Relaxed surfaces of Sc2MoTc3 (P63/mmc)

Miller indices refer to the conventional cell with roughly a = 5.3 Å, c = 8.6 Å. A slab's termination, or an adsorbate's site, needn't be the most stable one. Unless it was free, the lattice is the bulk crystal's, which may come from another functional.

A (0001) slab (8 Mo, 16 Sc and 24 Tc atoms), relaxed in r2SCAN:
48
Lattice="5.2973 0 0 0 9.1752 0 0 0 31.7887" pbc="T T F"
Mo 0 0.024 7.724
Sc 2.649 1.684 8.09
Sc 0 6.054 8.093
Tc 0 1.667 9.5
Tc 1.306 3.858 9.55
Tc 3.992 3.858 9.55
Tc 2.649 6.036 9.512
Tc 1.414 8.359 9.475
Tc 3.883 8.359 9.475
Sc 2.649 1.541 11.144
Sc 0 6.111 11.123
Mo 0 9.171 11.582
Mo 2.649 4.598 11.758
Sc 0 3.064 12.207
Sc 2.649 7.646 12.179
Tc 1.364 0.772 13.765
Tc 3.933 0.772 13.765
Tc 2.649 2.968 13.795
Tc 1.266 5.404 13.792
Tc 4.032 5.404 13.792
Tc 0 7.631 13.761
Sc 0 3.057 15.389
Sc 2.649 7.65 15.376
Mo 2.649 4.586 15.848
Mo 0 0.002 15.941
Sc 2.649 1.53 16.4
Sc 0 6.113 16.413
Tc 0 1.619 17.993
Tc 1.285 3.816 18.024
Tc 4.013 3.816 18.024
Tc 2.649 6.131 18.027
Tc 1.383 8.359 17.996
Tc 3.914 8.359 17.996
Sc 2.649 1.524 19.582
Sc 0 6.117 19.61
Mo 0 9.165 20.031
Mo 2.649 4.592 20.207
Sc 0 3.047 20.645
Sc 2.649 7.652 20.666
Tc 1.343 0.729 22.239
Tc 3.954 0.729 22.239
Tc 2.649 2.92 22.288
Tc 1.235 5.404 22.313
Tc 4.063 5.404 22.313
Tc 0 7.727 22.276
Sc 0 2.903 23.698
Sc 2.649 7.709 23.696
Mo 2.649 4.564 24.064

A (0001) slab (4 Mo, 8 Sc and 12 Tc atoms), relaxed in r2SCAN with the first 12 atoms held:
24
Lattice="5.2973 0 0 -2.6487 4.5876 0 0 0 31.2634" pbc="T T F"
Mo 0 0 11.672
Sc 0 3.058 12.198
Tc 1.371 0.792 13.783
Tc 3.926 0.792 13.783
Tc 2.649 3.004 13.783
Sc 0 3.058 15.369
Mo 0 0 15.894
Sc 2.649 1.529 16.42
Tc 0 1.583 18.005
Tc -1.278 3.796 18.005
Tc 1.278 3.796 18.005
Sc 2.649 1.529 19.591
Mo 0 0 7.723
Sc 2.649 1.529 8.073
Tc 0 1.596 9.519
Tc -1.266 3.79 9.519
Tc 1.266 3.79 9.519
Sc 2.649 1.529 11.162
Mo 0 0 20.089
Sc 0 3.058 20.654
Tc 1.352 0.781 22.24
Tc 3.945 0.781 22.24
Tc 2.649 3.027 22.24
Sc 0 3.058 23.626

A (10-10) slab (6 Mo, 12 Sc and 18 Tc atoms), relaxed in r2SCAN:
36
Lattice="5.2973 0 0 0 8.4444 0 0 0 27.2417" pbc="T T F"
Sc 0 4.676 7.576
Sc 0 7.991 7.576
Tc 2.649 6.333 7.736
Tc 1.197 2.111 8.311
Tc 4.1 2.111 8.311
Mo 2.649 0.118 8.979
Mo 2.649 4.105 8.979
Tc 1.247 6.333 9.799
Tc 4.05 6.333 9.799
Sc 0 0.545 10.575
Sc 0 3.677 10.575
Tc 2.649 2.111 10.706
Tc 0 6.333 12.014
Sc 2.649 4.759 12.057
Sc 2.649 7.907 12.057
Tc 1.367 2.111 12.872
Tc 3.931 2.111 12.872
Mo 0 0 13.621
Mo 0 4.222 13.621
Tc 1.367 6.333 14.37
Tc 3.931 6.333 14.37
Sc 2.649 0.537 15.184
Tc 0 2.111 15.228
Sc 2.649 3.685 15.184
Tc 2.649 6.333 16.536
Sc 0 4.767 16.667
Sc 0 7.899 16.667
Tc 1.247 2.111 17.442
Tc 4.05 2.111 17.442
Mo 2.649 4.34 18.263
Mo 2.649 8.327 18.263
Tc 1.197 6.333 18.931
Tc 4.1 6.333 18.931
Tc 2.649 2.111 19.505
Sc 0 0.453 19.665
Sc 0 3.769 19.665

A (10-12) slab (8 Mo, 16 Sc and 24 Tc atoms), relaxed in r2SCAN:
48
Lattice="5.2973 0 0 0 12.4697 0 0 0 27.0643" pbc="T T F"
Sc 0 3.04 7.597
Tc 1.345 0.418 8.017
Tc 3.952 0.418 8.017
Sc 2.649 10.171 8.261
Tc 0 5.999 8.62
Mo 2.649 2.297 8.935
Mo 0 8.639 8.975
Tc 0 11.25 9.256
Sc 2.649 7.058 9.546
Tc 1.337 4.379 9.828
Tc 3.961 4.379 9.828
Sc 0 1.596 10.345
Sc 2.649 12.206 10.596
Tc 1.363 9.392 10.921
Tc 3.934 9.392 10.921
Sc 0 6.672 11.318
Tc 2.649 2.591 11.546
Mo 2.649 5.172 11.973
Mo 0 11.373 11.965
Tc 2.649 7.786 12.478
Sc 0 3.73 12.61
Tc 1.362 0.975 13.012
Tc 3.935 0.975 13.012
Sc 2.649 10.659 13.403
Sc 0 8.839 13.662
Tc 1.287 6.053 14.053
Tc 4.011 6.053 14.053
Sc 2.649 3.299 14.454
Tc 0 11.712 14.587
Mo 0 1.856 15.091
Mo 2.649 8.125 15.1
Tc 0 4.438 15.519
Sc 2.649 0.356 15.746
Tc 1.285 10.106 16.144
Tc 4.012 10.106 16.144
Sc 0 7.292 16.469
Sc 2.649 5.432 16.719
Tc 1.312 2.649 17.237
Tc 3.985 2.649 17.237
Sc 0 12.44 17.518
Tc 2.649 8.248 17.808
Mo 0 4.732 18.129
Mo 2.649 10.859 18.089
Tc 2.649 1.029 18.444
Sc 0 9.327 18.804
Tc 1.303 6.611 19.047
Tc 3.994 6.611 19.047
Sc 2.649 3.989 19.467

A (10-11) slab (12 Mo, 24 Sc and 36 Tc atoms), relaxed in r2SCAN:
72
Lattice="9.9684 0 0 -2.8151 10.2138 0 0 0 26.9934" pbc="T T F"
Mo 3.697 1.042 7.634
Tc 1.547 0.484 7.903
Sc 6.719 4.584 8.019
Tc -0.406 5.375 8.128
Sc 5.211 9.658 8.063
Sc 1.77 3.218 8.569
Sc 0.292 8.391 8.556
Tc 4.671 2.796 9.139
Tc 5.388 0.027 9.181
Tc 3.966 5.22 9.17
Tc 3.309 7.627 9.172
Mo 7.091 1.927 9.524
Mo 5.735 7.076 9.55
Tc -0.286 1.195 9.689
Tc -0.963 3.765 9.696
Tc -1.718 6.465 9.694
Tc -2.447 9.049 9.71
Sc 2.655 0.751 10.412
Sc 1.201 5.828 10.362
Tc 1.921 8.73 11.042
Tc 3.288 3.701 11.134
Sc 6.243 4.471 11.074
Sc 4.807 9.547 11.093
Mo 0.751 2.948 11.475
Mo -0.66 8.081 11.468
Sc 5.315 1.468 11.925
Tc 8.199 2.216 11.853
Sc 3.883 6.559 11.915
Tc 6.799 7.401 11.878
Sc -1.092 5.195 12.546
Sc 0.32 0.09 12.555
Tc 1.134 7.147 13.147
Tc 2.544 2.013 13.187
Tc 1.788 4.694 13.178
Tc 0.428 9.767 13.158
Mo 4.34 3.938 13.493
Mo 2.929 9.055 13.5
Tc 7.54 0.766 13.806
Tc 6.841 3.227 13.836
Tc 6.135 5.846 13.847
Tc 5.481 8.299 13.816
Sc -0.205 2.689 14.439
Sc -1.608 7.798 14.448
Tc 1.885 0.563 15.141
Sc 4.769 1.312 15.069
Tc 0.47 5.592 15.116
Sc 3.386 6.434 15.079
Mo 7.929 4.912 15.525
Mo 6.518 10.046 15.518
Sc 2.462 3.446 15.901
Sc 1.026 8.522 15.92
Tc 3.981 9.292 15.86
Tc 5.348 4.263 15.952
Sc 7.429 2.029 16.581
Sc 6.068 7.165 16.631
Tc 0.402 1.584 17.305
Tc -0.252 3.944 17.284
Tc -0.982 6.529 17.3
Tc -1.736 9.229 17.297
Mo 1.534 5.917 17.444
Mo 2.993 0.852 17.47
Tc 4.696 2.752 17.812
Tc 3.96 5.366 17.821
Tc 3.303 7.773 17.824
Tc 2.598 10.197 17.854
Sc 6.977 4.603 18.437
Sc 5.499 9.775 18.424
Sc 2.058 3.335 18.931
Tc 7.675 7.618 18.866
Sc 0.55 8.409 18.975
Tc 8.537 2.295 19.091
Mo 6.387 1.737 19.36

A (10-13) slab (10 Mo, 20 Sc and 30 Tc atoms), relaxed in r2SCAN with the first 19 atoms held:
60
Lattice="5.2973 0 0 2.6487 16.1469 0 0 0 26.6677" pbc="T T F"
Tc 3.926 14.015 11.235
Tc 6.668 14.015 11.235
Sc 2.649 0.63 11.401
Tc 5.297 4.662 12.02
Mo 2.649 8.326 12.248
Tc 5.297 11.991 12.477
Sc 2.649 16.023 13.096
Tc 1.371 2.637 13.262
Tc 3.926 2.637 13.262
Sc 2.649 5.445 13.4
Mo 5.297 14.445 13.448
Sc 5.297 7.298 13.496
Tc 4.02 10.105 13.634
Tc 6.575 10.105 13.634
Sc 2.649 12.867 13.8
Tc 2.649 0.751 14.419
Mo 5.297 4.416 14.648
Tc 2.649 8.081 14.876
Sc 5.297 12.113 15.495
Mo 5.297 0.336 7.688
Tc 2.649 4.013 7.854
Sc 5.297 7.811 8.333
Tc 4.014 10.479 8.587
Tc 6.58 10.479 8.587
Mo 2.649 6.09 8.735
Sc 2.649 13.21 8.656
Sc 5.297 15.214 8.755
Tc 1.457 1.83 8.892
Tc 3.84 1.83 8.892
Sc 5.297 4.494 8.989
Tc 2.649 8.689 9.549
Mo 5.297 12.216 9.844
Tc 2.649 15.884 10.027
Sc 2.649 3.837 10.728
Tc 1.259 6.595 10.825
Tc 4.038 6.595 10.825
Mo 5.297 2.207 11.032
Sc 5.297 9.385 11.009
Sc 2.649 11.21 11.1
Tc 3.931 14.86 15.735
Tc 6.663 14.86 15.735
Sc 5.297 1.531 15.784
Mo 2.649 10.519 15.77
Sc 2.649 3.365 15.878
Tc 1.371 6.184 16.082
Tc 3.926 6.184 16.082
Sc 5.297 8.981 16.15
Tc 2.649 13.012 16.937
Mo 2.649 0.53 17.058
Tc 5.297 4.046 17.342
Sc 2.649 8.352 17.859
Tc 3.958 11.03 17.957
Tc 6.637 11.03 17.957
Mo 5.297 6.748 18.054
Sc 5.297 13.66 18.134
Tc 1.377 2.31 18.31
Tc 3.92 2.31 18.31
Sc 2.649 15.792 18.255
Sc 2.649 5.025 18.522
Tc 5.297 9.241 18.924

A (11-22) slab (10 Mo, 20 Sc and 30 Tc atoms), relaxed in r2SCAN:
60
Lattice="9.1752 0 0 0 9.9684 0 0 0 26.1186" pbc="T T F"
Tc 3.143 0.291 7.689
Sc 7.611 1.676 8.302
Sc 6.051 6.682 8.307
Tc 3.69 4.782 8.626
Tc 1.003 9.813 8.596
Mo 4.508 2.296 8.722
Mo 9.129 7.352 8.692
Tc 5.261 9.679 8.652
Tc 8.394 4.645 8.812
Sc 1.558 2.606 8.87
Sc 3.018 7.641 8.905
Tc 6.222 4.013 9.534
Tc 7.49 8.938 9.606
Sc 3.041 0.304 10.599
Sc 1.548 5.288 10.565
Mo 9.158 0.695 10.739
Mo 4.539 5.684 10.697
Tc 8.504 3.287 10.761
Tc 0.747 8.152 10.839
Tc 5.329 8.259 10.794
Tc 3.803 3.169 10.9
Sc 7.636 6.21 11.046
Sc 6.127 1.262 11.054
Tc 1.565 2.508 11.998
Tc 3.017 7.503 12
Sc 6.127 3.906 12.72
Sc 7.641 8.883 12.742
Tc 3.786 1.889 13.049
Tc 0.804 6.865 13.023
Tc 8.371 1.811 13.095
Mo 0 4.338 13.059
Tc 5.389 6.788 13.069
Mo 4.588 9.322 13.059
Sc 3.048 4.77 13.398
Sc 1.534 9.762 13.377
Tc 6.159 1.174 14.119
Tc 7.61 6.169 14.12
Sc 1.539 2.466 15.072
Sc 3.048 7.414 15.065
Tc 5.372 5.508 15.219
Tc 3.846 0.417 15.324
Tc 8.429 0.525 15.279
Mo 4.636 2.993 15.422
Tc 0.671 5.389 15.357
Mo 0.017 7.981 15.38
Sc 6.134 8.373 15.519
Sc 7.627 3.389 15.554
Tc 1.685 9.707 16.512
Tc 2.953 4.663 16.585
Sc 6.157 1.036 17.214
Sc 7.617 6.071 17.249
Tc 0.781 4.031 17.307
Mo 0.047 1.324 17.427
Mo 4.667 6.381 17.397
Tc 5.485 3.895 17.493
Tc 8.172 8.832 17.522
Tc 3.914 8.966 17.467
Sc 3.124 1.995 17.812
Sc 1.564 7 17.816
Tc 6.032 8.385 18.43

A (20-23) slab (12 Mo, 24 Sc and 36 Tc atoms), relaxed in r2SCAN with the first 30 atoms held:
72
Lattice="5.2973 0 0 2.6487 21.7863 0 0 0 26.028" pbc="T T F"
Sc 5.297 8.294 10.781
Sc 2.649 1.309 11.006
Tc 2.649 4.284 11.528
Tc 3.926 15.229 11.465
Tc 6.668 15.229 11.465
Mo 2.649 6.921 11.635
Tc 2.649 9.558 11.741
Tc 4.02 20.4 11.804
Tc 6.575 20.4 11.804
Sc 2.649 12.533 12.263
Mo 5.297 0.75 12.524
Sc 5.297 5.548 12.488
Sc 2.649 17.738 12.559
Sc 5.297 10.753 12.784
Tc 1.371 2.886 13.244
Tc 3.926 2.886 13.244
Tc 5.297 13.728 13.306
Mo 5.297 16.365 13.413
Tc 5.297 19.002 13.519
Tc 1.278 8.057 13.582
Tc 4.02 8.057 13.582
Sc 2.649 0.191 14.041
Sc 2.649 5.396 14.337
Mo 2.649 10.194 14.302
Sc 2.649 14.992 14.266
Sc 2.649 20.197 14.563
Tc 4.02 12.331 15.022
Tc 6.575 12.331 15.022
Tc 5.297 1.386 15.085
Mo 5.297 4.023 15.191
Sc 5.3 4.168 7.592
Tc 5.301 7.232 8.223
Mo 5.299 9.932 8.289
Tc 5.296 12.807 8.347
Tc 1.331 1.596 8.388
Tc 3.97 1.595 8.388
Sc 5.297 15.482 8.819
Sc 2.65 8.411 8.913
Mo 2.65 3.584 9.01
Sc 5.298 20.719 9.032
Sc 2.648 13.553 9.199
Tc 1.338 5.793 9.61
Tc 3.961 5.792 9.612
Tc 5.298 0.136 9.887
Tc 2.648 16.733 9.921
Mo 2.649 19.255 9.916
Tc 1.39 10.872 9.987
Tc 3.907 10.873 9.987
Sc 5.298 3.118 10.505
Mo 5.297 13.055 10.638
Sc 5.297 17.908 10.804
Tc 5.297 6.661 15.277
Tc 3.941 17.506 15.444
Tc 6.65 17.508 15.441
Sc 5.297 9.585 15.804
Sc 2.649 2.64 16.004
Mo 5.297 19.67 16.034
Sc 5.299 14.876 16.066
Sc 2.648 7.789 16.424
Tc 3.928 -0.002 16.722
Tc 4.019 21.783 16.722
Tc 2.649 10.786 16.94
Mo 2.649 13.456 16.885
Tc 2.654 15.83 16.889
Tc 1.453 5.059 17.046
Tc 3.844 5.059 17.048
Sc 2.648 19.203 17.44
Mo 5.297 7.074 17.679
Sc 5.297 2.465 17.774
Sc 5.298 12.008 17.787
Tc 1.165 9.46 18.387
Tc 4.133 9.459 18.386

A (10-13) slab (20 Mo, 40 Sc and 60 Tc atoms), relaxed in r2SCAN:
120
Lattice="10.5947 0 0 2.6487 16.1469 0 0 0 26.8959" pbc="T T F"
Mo 10.5 0.41 7.658
Tc 2.857 3.541 7.932
Tc 8.007 3.891 7.909
Sc 5.37 7.77 8.363
Sc 10.545 7.821 8.357
Tc 4.174 10.435 8.514
Tc 6.631 10.51 8.5
Tc 9.015 10.502 8.507
Tc 11.806 10.478 8.595
Sc 2.612 13.165 8.625
Sc 7.848 13.171 8.651
Mo 7.957 6.032 8.779
Mo 2.687 6.069 8.82
Sc 10.536 15.208 8.752
Sc 5.217 15.286 8.784
Tc 1.351 1.886 8.896
Tc 9.032 1.851 8.894
Tc 4.048 1.768 8.957
Tc 6.551 1.769 8.954
Sc 10.596 4.448 9.005
Sc 5.377 4.446 9.085
Tc 2.666 8.786 9.479
Tc 7.98 8.564 9.662
Mo 10.537 12.169 9.751
Mo 5.254 12.259 9.867
Tc 7.91 15.875 10.021
Tc 13.167 15.883 9.975
Sc 2.69 3.818 10.744
Tc 1.306 6.593 10.727
Sc 7.958 3.777 10.793
Tc 4.068 6.589 10.768
Tc 6.546 6.526 10.902
Tc 9.345 6.505 10.873
Sc 5.308 9.39 11.003
Sc 10.58 9.394 10.985
Mo 10.604 2.182 11.058
Sc 2.638 11.206 11.069
Sc 7.921 11.226 11.1
Tc 9.216 14.025 11.148
Mo 5.309 2.242 11.201
Tc 3.889 14.011 11.187
Tc 11.941 13.988 11.168
Tc 6.642 14.058 11.191
Sc 7.944 0.621 11.402
Sc 2.632 0.65 11.408
Tc 10.577 4.682 12.017
Tc 5.327 4.646 12.131
Mo 2.658 8.297 12.17
Mo 7.943 8.283 12.242
Tc 5.294 12.035 12.501
Tc 10.58 12.066 12.459
Sc 2.646 15.996 13.093
Sc 7.948 16.014 13.12
Tc 1.331 2.649 13.26
Tc 3.892 2.612 13.326
Tc 6.716 2.598 13.342
Tc 9.245 2.606 13.303
Sc 2.649 5.461 13.385
Sc 10.594 7.306 13.443
Mo 5.297 14.445 13.448
Mo 10.595 14.445 13.448
Sc 7.946 5.437 13.453
Sc 5.297 7.282 13.511
Tc 4.054 10.131 13.57
Tc 6.615 10.094 13.636
Tc 9.296 10.136 13.593
Tc 11.824 10.145 13.554
Sc 2.646 12.876 13.776
Sc 7.948 12.894 13.803
Tc 2.652 0.708 14.395
Tc 7.96 0.676 14.437
Mo 5.288 4.445 14.726
Mo 10.597 4.46 14.654
Tc 2.619 8.097 14.765
Tc 7.964 8.06 14.879
Sc 5.314 12.092 15.488
Sc 10.597 12.122 15.494
Mo 2.637 10.501 15.695
Tc 3.952 14.831 15.705
Tc 6.706 14.879 15.709
Tc 9.248 14.902 15.728
Tc 11.974 14.865 15.748
Sc 5.308 1.537 15.827
Sc 10.62 1.516 15.796
Mo 7.936 10.56 15.838
Sc 7.961 3.348 15.911
Sc 2.638 3.353 15.893
Tc 1.4 6.217 15.994
Tc 9.195 6.238 16.023
Tc 3.878 6.153 16.127
Sc 10.583 8.965 16.103
Tc 6.64 6.15 16.169
Sc 5.256 8.925 16.152
Tc 2.684 13.015 16.875
Tc 8.022 13.007 16.92
Mo 2.692 0.483 17.029
Mo 8.004 0.574 17.144
Tc 10.561 4.178 17.234
Tc 5.28 3.956 17.417
Sc 2.569 8.296 17.811
Sc 7.944 8.295 17.891
Tc 3.898 10.975 17.939
Tc 11.99 10.974 17.942
Tc 6.595 10.857 18
Tc 9.508 10.892 18.002
Mo 5.259 6.674 18.076
Mo 10.584 6.71 18.117
Sc 5.378 13.604 18.112
Sc 10.653 13.682 18.144
Sc 2.747 15.718 18.245
Tc 6.735 2.265 18.301
Sc 7.982 15.724 18.271
Tc 1.315 2.232 18.396
Tc 9.526 2.24 18.389
Tc 3.772 2.307 18.382
Sc 7.995 4.922 18.539
Sc 2.576 4.972 18.532
Tc 10.533 8.852 18.987
Tc 5.089 9.202 18.964
Mo 8.041 12.333 19.238

A (20-23) slab (24 Mo, 48 Sc and 72 Tc atoms), relaxed in r2SCAN:
144
Lattice="10.5947 0 0 2.6487 21.7863 0 0 0 25.6399" pbc="T T F"
Sc 2.634 1.889 7.532
Mo 5.299 19.317 7.645
Sc 5.318 14.104 7.756
Sc 2.607 6.852 7.909
Sc 7.928 6.99 7.916
Tc 2.755 10.387 8.352
Tc 8.076 10.418 8.377
Tc 9.22 20.943 8.42
Tc 11.971 20.961 8.402
Tc 3.772 21.093 8.376
Tc 6.793 21.106 8.373
Mo 2.709 12.593 8.491
Mo 7.986 12.674 8.504
Tc 1.233 4.395 8.619
Tc 4.018 4.403 8.625
Tc 9.354 4.544 8.633
Tc 7.718 15.355 8.599
Tc 6.498 4.552 8.653
Tc 2.862 15.26 8.666
Sc 2.67 18.364 9.002
Sc 7.907 18.362 8.994
Sc 5.363 1.826 9.213
Sc 10.509 1.827 9.216
Sc 10.671 11.219 9.217
Sc 5.364 11.16 9.262
Mo 5.283 6.616 9.36
Mo 10.546 6.606 9.365
Sc 10.582 16.407 9.509
Sc 5.289 16.545 9.561
Tc 9.155 8.702 9.923
Mo 7.943 0.504 10.042
Tc 1.381 8.631 9.987
Tc 3.827 8.635 9.95
Tc 6.694 8.635 10.027
Tc 10.587 19.435 9.962
Tc 5.292 19.46 10.048
Mo 2.645 0.394 10.063
Tc 2.631 3.117 10.148
Tc 7.931 3.184 10.15
Tc 9.382 13.784 10.32
Tc 4.055 13.697 10.412
Tc 6.56 13.719 10.383
Tc 11.821 13.728 10.374
Sc 2.619 5.985 10.84
Sc 7.919 6.009 10.86
Mo 2.632 15.924 10.92
Mo 7.946 15.909 10.898
Sc 2.624 20.817 10.966
Sc 7.969 20.815 10.958
Sc 2.662 11.116 11.117
Sc 7.992 11.182 11.107
Sc 5.301 4.224 11.316
Sc 10.562 4.223 11.317
Tc 9.302 18.129 11.704
Tc 11.848 18.142 11.695
Tc 3.99 18.113 11.766
Tc 6.593 18.105 11.771
Tc 5.239 7.148 11.913
Tc 10.566 7.154 11.898
Mo 5.309 9.688 11.916
Mo 10.586 9.72 11.908
Tc 6.559 1.545 12.035
Tc 1.29 1.562 12.015
Tc 3.988 1.579 11.996
Tc 9.324 1.56 12.024
Tc 5.285 12.36 12.12
Tc 10.641 12.358 12.142
Sc 5.274 15.422 12.582
Sc 10.603 15.44 12.552
Mo 7.946 3.62 12.788
Sc 7.942 8.412 12.82
Sc 5.301 20.67 12.82
Sc 10.61 20.681 12.786
Mo 2.648 3.676 12.852
Sc 2.633 8.401 12.854
Sc 2.64 13.642 13.088
Sc 7.969 13.66 13.058
Tc 2.603 16.725 13.498
Tc 7.958 16.722 13.52
Tc 1.271 5.736 13.616
Tc 6.606 5.717 13.644
Tc 9.304 5.734 13.625
Tc 4.035 5.751 13.605
Tc 0.029 0.142 13.742
Tc 5.355 0.148 13.727
Mo 2.658 19.362 13.732
Mo 7.934 19.394 13.724
Tc 1.396 10.94 13.945
Tc 3.941 10.954 13.936
Tc 6.65 10.977 13.869
Tc 9.253 10.969 13.874
Sc 5.294 3.071 14.324
Sc 10.628 3.073 14.323
Sc 5.252 17.9 14.533
Sc 10.581 17.967 14.523
Sc 5.274 8.267 14.682
Sc 10.619 8.265 14.674
Mo 5.298 13.174 14.742
Mo 10.612 13.158 14.72
Sc 2.675 1.286 14.78
Sc 7.975 1.31 14.8
Tc 9.188 15.386 15.228
Tc 3.861 15.299 15.32
Tc 6.683 15.363 15.257
Tc 12.017 15.354 15.265
Tc 2.663 4.112 15.49
Tc 7.964 4.179 15.492
Mo 2.652 6.792 15.598
Mo 7.95 6.902 15.577
Tc 7.951 9.622 15.592
Tc 6.55 20.448 15.613
Tc 2.657 9.647 15.678
Tc 4.088 20.38 15.717
Tc 9.416 20.447 15.69
Tc 11.862 20.451 15.653
Sc 7.954 12.538 16.079
Sc 2.661 12.675 16.131
Mo 5.312 0.68 16.28
Mo 10.643 0.69 16.275
Sc 5.232 5.47 16.427
Sc 10.68 5.469 16.424
Sc 2.572 17.863 16.423
Sc 7.88 17.923 16.378
Sc 5.336 10.721 16.646
Sc 10.574 10.718 16.638
Tc 4.096 2.744 16.987
Tc 1.241 2.752 17.007
Tc 6.576 2.893 17.015
Tc 9.362 2.901 17.021
Tc 5.526 13.727 17.041
Tc 10.382 13.822 16.974
Mo 5.257 16.408 17.136
Mo 10.534 16.489 17.148
Tc 1.273 8.122 17.238
Tc 4.024 8.139 17.22
Tc 6.45 7.976 17.267
Tc 9.472 7.989 17.264
Tc 5.167 18.664 17.263
Tc 10.488 18.696 17.288
Sc 2.667 0.306 17.724
Sc 7.987 0.444 17.731
Sc 7.926 14.978 17.884
Mo 7.944 9.765 17.995
Sc 7.961 5.407 18.108
